Relaxed structures from a DFT study of these cases:
- tricarbonyl(trimethylenemethane)ruthenium adsorbed on a full inhibitor layer of acetylacetone (enol) (bound by Hacac + OH* → C5H7O2* + H2O; 3.1 per nm²) on amorphous Ta2O5 with 4.7 OH per nm²
- the reaction O-H* + Ru(tmm)(CO)3 → O-Ru(CO)3(tmm·H)* (Ru(tmm)(CO)3 = tricarbonyl(trimethylenemethane)ruthenium) at a full inhibitor layer of acetylacetone (enol) (bound by Hacac + OH* → C5H7O2* + H2O; 3.1 per nm²) on amorphous Ta2O5 with 4.7 OH per nm²
- the reaction Ru(tmm)(CO)3 → Ru(tmm)(CO)2* + CO (Ru(tmm)(CO)3 = tricarbonyl(trimethylenemethane)ruthenium) at a full inhibitor layer of acetylacetone (enol) (bound by Hacac + OH* → C5H7O2* + H2O; 3.1 per nm²) on amorphous Ta2O5 with 4.7 OH per nm²
- the reaction [C5H7O2]* + Ru(tmm)(CO)3 → [C5H7O2]Ru(tmm)(CO)2* + CO (Ru(tmm)(CO)3 = tricarbonyl(trimethylenemethane)ruthenium) at a full inhibitor layer of acetylacetone (enol) (bound by Hacac + OH* → C5H7O2* + H2O; 3.1 per nm²) on amorphous Ta2O5 with 4.7 OH per nm²
- tricarbonyl(trimethylenemethane)ruthenium adsorbed on a full inhibitor layer of acetylacetone (enol) (bound by Hacac + OH* → C5H7O2* + H2O; 3.1 per nm²), less one molecule per cell, on amorphous Ta2O5 with 4.7 OH per nm²
- the reaction O-H* + Ru(tmm)(CO)3 → O-Ru(CO)3(tmm·H)* (Ru(tmm)(CO)3 = tricarbonyl(trimethylenemethane)ruthenium) at a full inhibitor layer of acetylacetone (enol) (bound by Hacac + OH* → C5H7O2* + H2O; 3.1 per nm²), less one molecule per cell, on amorphous Ta2O5 with 4.7 OH per nm²
- the reaction Ru(tmm)(CO)3 → Ru(tmm)(CO)2* + CO (Ru(tmm)(CO)3 = tricarbonyl(trimethylenemethane)ruthenium) at a full inhibitor layer of acetylacetone (enol) (bound by Hacac + OH* → C5H7O2* + H2O; 3.1 per nm²), less one molecule per cell, on amorphous Ta2O5 with 4.7 OH per nm²
- the reaction [C5H7O2]* + Ru(tmm)(CO)3 → [C5H7O2]Ru(tmm)(CO)2* + CO (Ru(tmm)(CO)3 = tricarbonyl(trimethylenemethane)ruthenium) at a full inhibitor layer of acetylacetone (enol) (bound by Hacac + OH* → C5H7O2* + H2O; 3.1 per nm²), less one molecule per cell, on amorphous Ta2O5 with 4.7 OH per nm²

They can include metastable forms and reference structures, such as a clean host or a free molecule. Learned potentials proposed many of the starting structures, and made any amorphous part.

A slab (C22H36O72RuTa24), relaxed in r2SCAN+rVV10 with the first 49 atoms held:
155
Lattice="11.1278 0 0 -0.443 11.4116 0 0 0 30" pbc="T T F"
H 3.724 9.519 6
H 2.882 7.387 6.176
O 2.842 9.295 6.318
O 2.924 6.495 6.567
H 0.595 9.244 6.573
H 1.854 0.684 7.546
O 0.745 9.534 7.479
H 6.773 5.905 7.679
O 9.882 7.999 7.74
O 7.698 6.181 7.752
O 4.599 10.291 7.785
O 2.536 0.328 8.125
O 4.84 5.154 8.054
Ta 2.679 9.712 8.248
Ta 3.183 6.081 8.387
O 7.596 0.341 8.471
O 9.711 10.951 8.577
H 5.228 4.593 8.747
O 1.61 5.16 8.701
O 10.525 2.332 8.774
O 10.202 5.142 8.752
Ta 9.133 6.652 8.841
O 3.209 7.957 8.753
Ta 5.841 0.005 9.033
O 1.934 2.64 8.963
Ta 10.502 9.309 9.037
O 4.866 1.625 9.154
Ta 9.224 1.087 9.33
Ta 0.371 3.85 9.551
O 7.918 2.576 9.663
O 1.227 9.525 9.707
Ta 3.028 1.444 9.814
O 8.508 8.423 9.819
O 3.427 10.754 9.916
O -0.254 7.551 10.129
O 3.652 5.793 10.381
O 8.093 5.995 10.474
O 5.946 4.169 10.618
O 5.814 10.594 10.649
Ta 7.89 4.029 10.814
O 9.86 3.814 10.904
O 9.649 0.663 11.041
O 5.704 8.032 10.97
O 10.435 9.963 11.014
O 1.763 1.004 11.234
O 3.557 2.826 11.165
O 1.224 3.877 11.188
Ta 7.494 7.897 11.373
O 2.809 8.551 11.393
Ta 4.343 4.615 11.55
Ta 0.813 8.448 11.561
Ta 4.319 9.615 11.64
Ta 0.234 0.011 12.212
O -0.067 2.026 12.521
O 1.363 6.774 12.544
O 7.755 9.383 12.497
O 7.982 3.511 12.565
Ta 1.96 2.686 12.695
O 1.003 9.984 12.697
O 3.722 11.098 12.674
O 10.331 8.056 12.806
O 5.379 5.534 12.879
Ta 10.02 3.566 12.976
O 2.945 4.574 12.972
O 9.951 5.422 12.98
O 7.729 6.829 13.028
O 4.82 8.864 13.371
O 3.613 2.243 13.601
O 1.601 0.871 13.682
O 9.761 11.089 13.715
O 0.76 3.912 13.779
Ta 1.76 5.762 14.038
Ta 9.689 6.944 14.132
Ta 8.283 10.107 14.196
Ta 3.402 0.462 14.323
Ta 6.537 5.89 14.323
O 6.814 11.275 14.277
O 9.306 3.121 14.687
O 2.999 7.002 14.732
O 0.175 6.464 15.017
O 8.746 8.439 15.007
O 2.966 9.992 14.962
O 6.406 4.154 15.113
Ta 4.134 8.526 15.102
O 8.361 5.689 15.211
O 5.639 7.073 15.36
O 5.005 0.784 15.457
O 2.419 4.338 15.679
O 2.48 1.219 16.021
Ta 8.073 3.756 15.977
Ta 6.673 0.302 16.103
O 5.559 9.651 16.102
O 8.159 10.714 16.208
O 7.513 2.005 16.412
C 3.021 4.175 16.777
H 0.934 7.83 16.931
H 1.114 9.565 16.906
H 8.365 10.068 16.891
O 3.499 8.369 17.034
H 5.546 9.312 17.024
O 9.722 4.163 17.117
H 4.666 5.451 17.138
H 3.117 6.269 17.125
C 2.913 1.632 17.156
C 3.619 5.369 17.447
H 0.771 5.616 17.395
C 3.172 2.954 17.486
C 1.214 8.684 17.551
H 10.027 1.149 17.725
O 7.214 4.62 17.678
H 3.409 11.253 17.782
O 6.481 0.042 17.981
C 9.992 5.033 18.025
C 2.646 8.588 17.971
C 3.139 0.565 18.181
H 2.201 0.03 18.349
C 0.309 5.226 18.305
H 0.536 8.777 18.399
H 0.482 1.71 18.475
H 3.614 3.08 18.467
H 0.776 4.257 18.494
H 3.599 5.286 18.534
H 5.897 10.645 18.511
C 10.552 1.51 18.603
C 7.653 5.447 18.554
C 9.01 5.733 18.713
H 6.07 6.816 18.808
O 5.37 9.065 18.907
H 7.885 1.491 18.962
O 8.646 9.346 18.955
H 3.514 0.948 19.129
H 0.49 5.907 19.134
C 3.044 8.749 19.283
C 6.627 6.095 19.414
H 9.306 6.449 19.465
C 9.83 2.26 19.582
C 8.975 10.26 19.569
C 4.389 8.984 19.685
C 8.476 1.863 19.789
H 5.917 5.345 19.766
H 2.277 8.839 20.04
H 7.07 6.628 20.252
Ru 10.041 0.399 20.488
H 7.93 2.311 20.612
H 0.497 2.759 20.702
C 10.562 2.558 20.777
C 0.205 11.17 20.959
C 4.624 9.229 21.156
O 1.256 10.849 21.289
H 5.691 9.216 21.372
H 4.22 10.209 21.428
H 10.044 3.034 21.601
H 4.103 8.493 21.771
C 9.203 0.063 22.177
O 8.222 11.295 23.172

A slab (C22H36O72RuTa24), relaxed in r2SCAN+rVV10 with the first 49 atoms held:
155
Lattice="11.1278 0 0 -0.443 11.4116 0 0 0 30" pbc="T T F"
H 3.724 9.519 6
H 2.882 7.387 6.176
O 2.842 9.295 6.318
O 2.924 6.495 6.567
H 0.595 9.244 6.573
H 1.854 0.684 7.546
O 0.745 9.534 7.479
H 6.773 5.905 7.679
O 9.882 7.999 7.74
O 7.698 6.181 7.752
O 4.599 10.291 7.785
O 2.536 0.328 8.125
O 4.84 5.154 8.054
Ta 2.679 9.712 8.248
Ta 3.183 6.081 8.387
O 7.596 0.341 8.471
O 9.711 10.951 8.577
H 5.228 4.593 8.747
O 1.61 5.16 8.701
O 10.525 2.332 8.774
O 10.202 5.142 8.752
Ta 9.133 6.652 8.841
O 3.209 7.957 8.753
Ta 5.841 0.005 9.033
O 1.934 2.64 8.963
Ta 10.502 9.309 9.037
O 4.866 1.625 9.154
Ta 9.224 1.087 9.33
Ta 0.371 3.85 9.551
O 7.918 2.576 9.663
O 1.227 9.525 9.707
Ta 3.028 1.444 9.814
O 8.508 8.423 9.819
O 3.427 10.754 9.916
O -0.254 7.551 10.129
O 3.652 5.793 10.381
O 8.093 5.995 10.474
O 5.946 4.169 10.618
O 5.814 10.594 10.649
Ta 7.89 4.029 10.814
O 9.86 3.814 10.904
O 9.649 0.663 11.041
O 5.704 8.032 10.97
O 10.435 9.963 11.014
O 1.763 1.004 11.234
O 3.557 2.826 11.165
O 1.224 3.877 11.188
Ta 7.494 7.897 11.373
O 2.809 8.551 11.393
Ta 4.342 4.616 11.55
Ta 0.812 8.446 11.563
Ta 4.319 9.614 11.638
Ta 0.236 0.01 12.209
O -0.065 2.025 12.523
O 7.756 9.385 12.491
O 7.983 3.506 12.564
O 1.361 6.779 12.55
Ta 1.96 2.688 12.693
O 1.004 9.983 12.696
O 3.724 11.096 12.676
O 10.326 8.056 12.807
O 5.376 5.547 12.874
Ta 10.018 3.565 12.978
O 2.943 4.579 12.973
O 9.947 5.421 12.982
O 7.726 6.832 13.031
O 4.816 8.861 13.372
O 3.62 2.246 13.593
O 1.606 0.872 13.683
O 9.765 11.088 13.712
O 0.759 3.914 13.777
Ta 1.758 5.762 14.046
Ta 9.687 6.944 14.134
Ta 8.288 10.106 14.189
Ta 3.409 0.47 14.319
Ta 6.531 5.893 14.323
O 6.82 11.273 14.275
O 9.307 3.129 14.692
O 2.99 7.013 14.744
O 0.17 6.465 15.022
O 8.747 8.442 15.011
O 2.971 10 14.975
O 6.399 4.147 15.086
Ta 4.133 8.528 15.102
O 8.355 5.689 15.218
O 5.627 7.066 15.366
O 5.014 0.782 15.455
O 2.404 4.366 15.673
O 2.501 1.271 16.012
Ta 8.055 3.754 15.97
Ta 6.68 0.299 16.103
O 5.578 9.644 16.088
O 8.177 10.731 16.195
O 7.506 2.005 16.412
C 2.973 4.225 16.793
H 1.157 9.613 16.916
H 8.458 10.123 16.885
H 0.961 7.881 17
H 5.589 9.286 17.002
C 2.953 1.68 17.139
H 4.443 5.717 17.102
O 3.528 8.384 17.057
O 9.651 4.104 17.187
H 2.798 6.281 17.259
C 3.179 3.007 17.486
C 3.455 5.453 17.492
H 0.65 5.582 17.483
O 7.131 4.631 17.641
C 1.257 8.754 17.589
H 9.679 1.155 17.724
H 3.442 11.277 17.695
O 6.494 0.024 17.979
C 2.693 8.652 17.991
C 3.228 0.609 18.146
C 9.903 4.947 18.129
H 0.156 1.804 18.343
H 2.289 0.102 18.382
C 0.217 5.172 18.398
H 0.592 8.883 18.442
C 10.421 1.17 18.513
H 3.62 3.134 18.467
H 5.88 10.611 18.477
H 0.718 4.216 18.574
H 3.534 5.321 18.57
C 7.549 5.353 18.608
C 8.907 5.598 18.841
O 5.444 9.033 18.896
H 8.106 10.717 18.924
H 6.002 6.746 18.952
H 3.685 0.982 19.06
H 0.391 5.846 19.233
C 3.108 8.852 19.299
C 10.561 0.027 19.356
C 6.505 5.937 19.492
H 5.76 5.175 19.722
H 9.189 6.25 19.654
C 4.462 9.031 19.684
C 8.905 10.738 19.654
O 6.785 2.503 19.841
C 7.81 2.063 20.089
H 2.344 8.988 20.053
H 1.192 0.811 20.365
H 6.928 6.345 20.408
H 8.931 9.927 20.371
C 0.31 0.194 20.478
Ru 9.531 1.359 20.581
C 10.3 3.033 21.076
C 4.756 9.298 21.139
H 5.205 10.29 21.23
H -0.067 10.811 21.211
O 10.793 4.019 21.39
H 5.503 8.582 21.488
H 3.874 9.242 21.775
C 9.02 0.822 22.338
O 8.724 0.455 23.382

A slab (C15H30O69Ta24), relaxed in r2SCAN+rVV10 with the first 49 atoms held:
138
Lattice="11.1278 0 0 -0.443 11.4116 0 0 0 30" pbc="T T F"
H 3.724 9.519 6
H 2.882 7.387 6.176
O 2.842 9.295 6.318
O 2.924 6.495 6.567
H 0.595 9.244 6.573
H 1.854 0.684 7.546
O 0.745 9.534 7.479
H 6.773 5.905 7.679
O 9.882 7.999 7.74
O 7.698 6.181 7.752
O 4.599 10.291 7.785
O 2.536 0.328 8.125
O 4.84 5.154 8.054
Ta 2.679 9.712 8.248
Ta 3.183 6.081 8.387
O 7.596 0.341 8.471
O 9.711 10.951 8.577
H 5.228 4.593 8.747
O 1.61 5.16 8.701
O 10.525 2.332 8.774
O 10.202 5.142 8.752
Ta 9.133 6.652 8.841
O 3.209 7.957 8.753
Ta 5.841 0.005 9.033
O 1.934 2.64 8.963
Ta 10.502 9.309 9.037
O 4.866 1.625 9.154
Ta 9.224 1.087 9.33
Ta 0.371 3.85 9.551
O 7.918 2.576 9.663
O 1.227 9.525 9.707
Ta 3.028 1.444 9.814
O 8.508 8.423 9.819
O 3.427 10.754 9.916
O -0.254 7.551 10.129
O 3.652 5.793 10.381
O 8.093 5.995 10.474
O 5.946 4.169 10.618
O 5.814 10.594 10.649
Ta 7.89 4.029 10.814
O 9.86 3.814 10.904
O 9.649 0.663 11.041
O 5.704 8.032 10.97
O 10.435 9.963 11.014
O 1.763 1.004 11.234
O 3.557 2.826 11.165
O 1.224 3.877 11.188
Ta 7.494 7.897 11.373
O 2.809 8.551 11.393
Ta 4.343 4.616 11.55
Ta 0.812 8.447 11.563
Ta 4.319 9.613 11.639
Ta 0.233 0.01 12.213
O -0.066 2.025 12.521
O 1.364 6.777 12.548
O 7.755 9.382 12.496
O 7.983 3.508 12.564
Ta 1.961 2.684 12.694
O 1.003 9.983 12.698
O 3.723 11.093 12.678
O 10.331 8.054 12.808
O 5.377 5.546 12.874
Ta 10.021 3.566 12.974
O 2.945 4.574 12.972
O 9.949 5.422 12.981
O 7.73 6.83 13.03
O 4.817 8.858 13.373
O 3.617 2.24 13.596
O 1.602 0.871 13.683
O 9.756 11.089 13.711
O 0.759 3.913 13.776
Ta 1.76 5.76 14.041
Ta 9.688 6.943 14.134
Ta 8.28 10.106 14.196
Ta 3.406 0.463 14.323
Ta 6.535 5.892 14.321
O 6.804 11.262 14.286
O 9.305 3.127 14.687
O 2.991 7.007 14.745
O 0.172 6.459 15.021
O 8.747 8.441 15.011
O 2.965 9.99 14.972
O 6.398 4.15 15.089
Ta 4.134 8.525 15.101
O 8.358 5.687 15.219
O 5.632 7.066 15.366
O 5.001 0.772 15.463
O 2.414 4.349 15.666
O 2.488 1.246 16.016
Ta 8.058 3.747 15.966
Ta 6.672 0.296 16.118
O 5.567 9.64 16.102
O 8.164 10.735 16.202
O 7.484 2.01 16.399
C 2.999 4.201 16.776
H 1.139 9.541 16.888
H 8.437 10.153 16.914
H 4.501 5.669 17.048
H 0.972 7.806 16.961
H 5.563 9.293 17.018
C 2.926 1.66 17.145
O 3.529 8.371 17.058
O 9.663 4.089 17.181
H 2.871 6.26 17.242
C 3.187 2.984 17.476
C 3.518 5.422 17.462
H 0.711 5.507 17.473
C 1.243 8.68 17.559
O 7.15 4.624 17.653
H 3.348 11.238 17.751
O 6.48 0.032 17.99
C 2.674 8.603 17.984
C 9.928 4.954 18.096
C 3.148 0.598 18.176
H 2.188 0.128 18.406
C 0.244 5.136 18.388
H 0.561 8.79 18.401
H 3.624 3.113 18.457
H 3.62 5.29 18.537
H 5.899 10.636 18.517
H 0.706 4.167 18.595
C 7.581 5.402 18.569
C 8.941 5.658 18.773
H 5.951 6.718 18.831
O 5.403 9.032 18.942
H 3.598 0.975 19.092
H 0.427 5.83 19.205
C 3.066 8.784 19.299
C 6.545 6.028 19.436
H 9.232 6.348 19.551
C 4.414 8.977 19.71
H 5.87 5.253 19.805
H 2.293 8.887 20.049
H 6.978 6.58 20.267
C 4.647 9.18 21.19
H 5.711 9.289 21.388
H 4.125 10.077 21.533
H 4.247 8.341 21.763

A slab (C15H30O69Ta24), relaxed in r2SCAN+rVV10 with the first 49 atoms held:
138
Lattice="11.1278 0 0 -0.443 11.4116 0 0 0 30" pbc="T T F"
H 3.724 9.519 6
H 2.882 7.387 6.176
O 2.842 9.295 6.318
O 2.924 6.495 6.567
H 0.595 9.244 6.573
H 1.854 0.684 7.546
O 0.745 9.534 7.479
H 6.773 5.905 7.679
O 9.882 7.999 7.74
O 7.698 6.181 7.752
O 4.599 10.291 7.785
O 2.536 0.328 8.125
O 4.84 5.154 8.054
Ta 2.679 9.712 8.248
Ta 3.183 6.081 8.387
O 7.596 0.341 8.471
O 9.711 10.951 8.577
H 5.228 4.593 8.747
O 1.61 5.16 8.701
O 10.525 2.332 8.774
O 10.202 5.142 8.752
Ta 9.133 6.652 8.841
O 3.209 7.957 8.753
Ta 5.841 0.005 9.033
O 1.934 2.64 8.963
Ta 10.502 9.309 9.037
O 4.866 1.625 9.154
Ta 9.224 1.087 9.33
Ta 0.371 3.85 9.551
O 7.918 2.576 9.663
O 1.227 9.525 9.707
Ta 3.028 1.444 9.814
O 8.508 8.423 9.819
O 3.427 10.754 9.916
O -0.254 7.551 10.129
O 3.652 5.793 10.381
O 8.093 5.995 10.474
O 5.946 4.169 10.618
O 5.814 10.594 10.649
Ta 7.89 4.029 10.814
O 9.86 3.814 10.904
O 9.649 0.663 11.041
O 5.704 8.032 10.97
O 10.435 9.963 11.014
O 1.763 1.004 11.234
O 3.557 2.826 11.165
O 1.224 3.877 11.188
Ta 7.494 7.897 11.373
O 2.809 8.551 11.393
Ta 4.343 4.615 11.55
Ta 0.813 8.447 11.561
Ta 4.316 9.62 11.636
Ta 0.231 0.01 12.213
O -0.067 2.026 12.517
O 1.362 6.77 12.541
O 7.754 9.381 12.501
O 7.984 3.514 12.566
Ta 1.959 2.683 12.692
O 1 9.982 12.698
O 3.716 11.096 12.674
O 10.332 8.054 12.806
O 5.384 5.532 12.882
Ta 10.023 3.567 12.973
O 2.947 4.572 12.973
O 9.956 5.423 12.98
O 7.734 6.828 13.031
O 4.829 8.872 13.368
O 3.611 2.24 13.604
O 1.597 0.869 13.677
O 9.749 11.089 13.711
O 0.764 3.91 13.78
Ta 1.763 5.762 14.036
Ta 9.692 6.944 14.133
Ta 8.275 10.105 14.201
Ta 3.396 0.461 14.326
Ta 6.542 5.889 14.325
O 6.797 11.259 14.293
O 9.305 3.116 14.681
O 3.003 7.01 14.715
O 0.178 6.46 15.018
O 8.752 8.441 15.012
O 2.962 9.987 14.966
O 6.407 4.156 15.12
Ta 4.14 8.531 15.09
O 8.37 5.683 15.219
O 5.644 7.08 15.352
O 4.993 0.777 15.466
O 2.427 4.358 15.694
O 2.457 1.21 16.013
Ta 8.077 3.744 15.973
Ta 6.662 0.3 16.123
O 5.544 9.648 16.118
O 8.15 10.726 16.209
O 7.488 2.011 16.404
C 3.089 4.157 16.75
H 3.619 6.221 16.873
H 0.965 7.713 16.924
H 1.089 9.453 16.908
H 8.418 10.137 16.918
O 3.505 8.334 17.033
H 5.525 9.303 17.037
C 2.905 1.619 17.144
O 9.729 4.072 17.147
H 4.87 5.092 17.417
C 3.797 5.301 17.404
C 3.213 2.931 17.458
H 0.826 5.468 17.464
C 1.215 8.573 17.549
O 7.235 4.628 17.682
H 3.288 11.175 17.745
O 6.466 0.044 17.997
C 2.649 8.519 17.967
C 10.024 4.921 18.065
C 3.107 0.549 18.173
H 2.137 0.101 18.406
H 3.697 3.049 18.421
C 0.346 5.063 18.359
H 3.475 5.409 18.444
H 0.535 8.639 18.396
H 0.788 4.077 18.52
H 5.876 10.649 18.523
C 7.696 5.419 18.576
C 9.061 5.649 18.755
H 6.129 6.81 18.838
O 5.369 9.023 18.912
H 3.569 0.916 19.087
H 0.539 5.716 19.208
C 3.044 8.689 19.283
C 6.685 6.086 19.442
H 9.378 6.335 19.527
C 4.388 8.918 19.686
H 5.969 5.346 19.804
H 2.274 8.753 20.041
H 7.141 6.613 20.277
C 4.632 9.082 21.17
H 5.672 9.346 21.348
H 3.981 9.853 21.586
H 4.398 8.151 21.693

A slab (C22H36O72RuTa24), relaxed in r2SCAN+rVV10 with the first 49 atoms held:
155
Lattice="11.1278 0 0 -0.443 11.4116 0 0 0 30" pbc="T T F"
H 3.724 9.519 6
H 2.882 7.387 6.176
O 2.842 9.295 6.318
O 2.924 6.495 6.567
H 0.595 9.244 6.573
H 1.854 0.684 7.546
O 0.745 9.534 7.479
H 6.773 5.905 7.679
O 9.882 7.999 7.74
O 7.698 6.181 7.752
O 4.599 10.291 7.785
O 2.536 0.328 8.125
O 4.84 5.154 8.054
Ta 2.679 9.712 8.248
Ta 3.183 6.081 8.387
O 7.596 0.341 8.471
O 9.711 10.951 8.577
H 5.228 4.593 8.747
O 1.61 5.16 8.701
O 10.525 2.332 8.774
O 10.202 5.142 8.752
Ta 9.133 6.652 8.841
O 3.209 7.957 8.753
Ta 5.841 0.005 9.033
O 1.934 2.64 8.963
Ta 10.502 9.309 9.037
O 4.866 1.625 9.154
Ta 9.224 1.087 9.33
Ta 0.371 3.85 9.551
O 7.918 2.576 9.663
O 1.227 9.525 9.707
Ta 3.028 1.444 9.814
O 8.508 8.423 9.819
O 3.427 10.754 9.916
O -0.254 7.551 10.129
O 3.652 5.793 10.381
O 8.093 5.995 10.474
O 5.946 4.169 10.618
O 5.814 10.594 10.649
Ta 7.89 4.029 10.814
O 9.86 3.814 10.904
O 9.649 0.663 11.041
O 5.704 8.032 10.97
O 10.435 9.963 11.014
O 1.763 1.004 11.234
O 3.557 2.826 11.165
O 1.224 3.877 11.188
Ta 7.494 7.897 11.373
O 2.809 8.551 11.393
Ta 4.338 4.61 11.548
Ta 0.822 8.454 11.554
Ta 4.333 9.586 11.622
Ta 0.22 0.008 12.223
O -0.075 2.024 12.522
O 7.751 9.342 12.539
O 7.981 3.518 12.568
O 1.404 6.773 12.561
Ta 1.956 2.669 12.697
O 1.006 9.983 12.698
O 3.723 11.043 12.681
O 10.367 8.036 12.784
O 5.376 5.53 12.878
Ta 10.02 3.571 12.968
O 2.955 4.553 12.99
O 9.97 5.418 12.96
O 7.754 6.791 13.018
O 4.79 8.781 13.335
O 3.59 2.199 13.601
O 1.576 0.857 13.676
O 9.742 11.071 13.72
O 0.765 3.903 13.792
Ta 1.757 5.749 14.04
Ta 9.691 6.953 14.103
O 6.791 11.361 14.151
Ta 3.388 0.403 14.306
Ta 6.552 5.869 14.307
Ta 8.236 10.166 14.272
O 9.286 3.15 14.682
O 3.006 6.958 14.806
O 0.171 6.451 14.999
O 8.767 8.435 14.963
O 2.971 9.918 15.016
O 6.397 4.157 15.136
Ta 4.156 8.486 15.079
O 8.379 5.679 15.242
O 4.998 0.754 15.354
O 5.678 7.047 15.355
O 2.423 4.259 15.764
O 5.742 9.607 15.793
Ta 6.687 0.318 16.016
O 2.511 1.091 16.014
O -0.051 1.59 15.951
Ta 8.077 3.779 15.979
O 8.102 10.794 16.203
O 7.467 2.035 16.389
H 6.051 9.166 16.595
C 10.591 0.913 16.715
H 4.038 5.965 16.724
H 1.317 8.197 16.719
C 3.141 4.016 16.769
H 7.893 8.372 16.768
H 1.911 6.594 17.016
H 10.338 8.806 16.994
C 2.91 1.479 17.172
O 9.704 3.919 17.24
O 3.911 8.362 17.174
C 3.991 5.098 17.367
C 3.207 2.787 17.502
H 4.999 4.719 17.532
C 1.71 7.546 17.502
O 7.236 4.565 17.746
C 7.842 8.261 17.847
H 3.434 11.126 17.815
O 5.833 11.337 17.826
H 0.889 4.794 17.958
H 8.092 7.214 18.037
C 2.981 8.121 18.032
C 10.168 9.261 17.961
Ru 9.225 11.266 18.033
C 3.084 0.375 18.169
H 6.846 8.448 18.25
H 1.728 11.186 18.19
H 3.59 5.393 18.343
H 0.958 7.403 18.274
C 9.986 4.449 18.375
H 5.56 10.584 18.393
H 3.68 2.898 18.472
C 8.882 9.068 18.548
H -0.085 9.334 18.597
C 8.492 1.23 18.741
H 0.594 3.327 18.848
C 0.29 4.375 18.767
C 7.667 5.009 18.861
H 3.324 0.725 19.171
C 9.024 5.023 19.198
H 6.011 6.261 19.313
C 10.852 0.351 19.35
O 7.929 1.979 19.392
C 3.113 8.345 19.393
O 5.249 9.382 19.54
H 0.496 4.89 19.703
C 8.518 9.783 19.694
C 6.632 5.513 19.812
H 2.271 8.05 20.009
H 7.478 9.762 20.002
H 5.976 4.683 20.086
C 4.222 8.92 20.074
O 0.46 0.687 20.166
H 9.324 5.435 20.151
H 9.245 10.015 20.464
H 7.074 5.941 20.71
C 4.116 8.977 21.585
H 3.298 9.642 21.873
H 3.887 7.993 22.001
H 5.045 9.352 22.009

A slab (C15H30O69Ta24), relaxed in r2SCAN+rVV10 with the first 49 atoms held:
138
Lattice="11.1278 0 0 -0.443 11.4116 0 0 0 30" pbc="T T F"
H 3.724 9.519 6
H 2.882 7.387 6.176
O 2.842 9.295 6.318
O 2.924 6.495 6.567
H 0.595 9.244 6.573
H 1.854 0.684 7.546
O 0.745 9.534 7.479
H 6.773 5.905 7.679
O 9.882 7.999 7.74
O 7.698 6.181 7.752
O 4.599 10.291 7.785
O 2.536 0.328 8.125
O 4.84 5.154 8.054
Ta 2.679 9.712 8.248
Ta 3.183 6.081 8.387
O 7.596 0.341 8.471
O 9.711 10.951 8.577
H 5.228 4.593 8.747
O 1.61 5.16 8.701
O 10.525 2.332 8.774
O 10.202 5.142 8.752
Ta 9.133 6.652 8.841
O 3.209 7.957 8.753
Ta 5.841 0.005 9.033
O 1.934 2.64 8.963
Ta 10.502 9.309 9.037
O 4.866 1.625 9.154
Ta 9.224 1.087 9.33
Ta 0.371 3.85 9.551
O 7.918 2.576 9.663
O 1.227 9.525 9.707
Ta 3.028 1.444 9.814
O 8.508 8.423 9.819
O 3.427 10.754 9.916
O -0.254 7.551 10.129
O 3.652 5.793 10.381
O 8.093 5.995 10.474
O 5.946 4.169 10.618
O 5.814 10.594 10.649
Ta 7.89 4.029 10.814
O 9.86 3.814 10.904
O 9.649 0.663 11.041
O 5.704 8.032 10.97
O 10.435 9.963 11.014
O 1.763 1.004 11.234
O 3.557 2.826 11.165
O 1.224 3.877 11.188
Ta 7.494 7.897 11.373
O 2.809 8.551 11.393
Ta 4.343 4.616 11.55
Ta 0.814 8.448 11.561
Ta 4.316 9.621 11.636
Ta 0.23 0.01 12.213
O -0.066 2.026 12.517
O 1.362 6.77 12.541
O 7.754 9.381 12.501
O 7.984 3.514 12.566
Ta 1.959 2.683 12.693
O 1 9.982 12.698
O 3.716 11.096 12.674
O 10.332 8.054 12.806
O 5.384 5.532 12.882
Ta 10.023 3.567 12.973
O 2.948 4.572 12.973
O 9.956 5.423 12.98
O 7.734 6.828 13.03
O 4.83 8.873 13.368
O 3.611 2.239 13.604
O 1.596 0.869 13.677
O 9.749 11.089 13.711
O 0.764 3.91 13.78
Ta 1.763 5.762 14.036
Ta 9.692 6.944 14.133
Ta 8.275 10.105 14.201
Ta 3.395 0.461 14.327
Ta 6.542 5.889 14.325
O 6.796 11.26 14.293
O 9.305 3.116 14.681
O 3.004 7.01 14.714
O 0.178 6.461 15.017
O 8.752 8.44 15.012
O 2.962 9.986 14.965
O 6.407 4.156 15.12
Ta 4.14 8.531 15.089
O 8.37 5.683 15.219
O 5.645 7.08 15.351
O 4.992 0.777 15.466
O 2.428 4.357 15.694
O 2.456 1.209 16.013
Ta 8.077 3.744 15.973
Ta 6.662 0.3 16.123
O 5.544 9.648 16.118
O 8.15 10.726 16.209
O 7.488 2.011 16.404
C 3.09 4.156 16.75
H 3.621 6.22 16.872
H 0.966 7.709 16.93
H 1.088 9.449 16.91
H 8.417 10.136 16.918
O 3.505 8.333 17.032
H 5.526 9.302 17.036
C 2.904 1.618 17.145
O 9.729 4.072 17.147
H 4.871 5.091 17.418
C 3.799 5.3 17.404
C 3.214 2.931 17.458
H 0.827 5.461 17.462
C 1.216 8.57 17.552
O 7.235 4.627 17.683
H 3.292 11.178 17.749
O 6.466 0.043 17.997
C 2.651 8.518 17.968
C 10.024 4.919 18.066
C 3.104 0.549 18.174
H 2.135 0.095 18.399
H 3.698 3.048 18.421
C 0.346 5.062 18.359
H 3.476 5.409 18.443
H 0.537 8.638 18.401
H 0.787 4.076 18.526
H 5.877 10.648 18.522
C 7.695 5.415 18.579
C 9.061 5.646 18.758
H 6.135 6.812 18.845
O 5.373 9.019 18.908
H 3.559 0.916 19.092
H 0.54 5.718 19.205
C 3.049 8.688 19.283
C 6.685 6.081 19.446
H 9.377 6.33 19.53
C 4.393 8.914 19.685
H 5.963 5.342 19.799
H 2.279 8.752 20.043
H 7.14 6.599 20.287
C 4.644 9.066 21.169
H 5.672 9.373 21.342
H 3.961 9.797 21.607
H 4.461 8.115 21.675
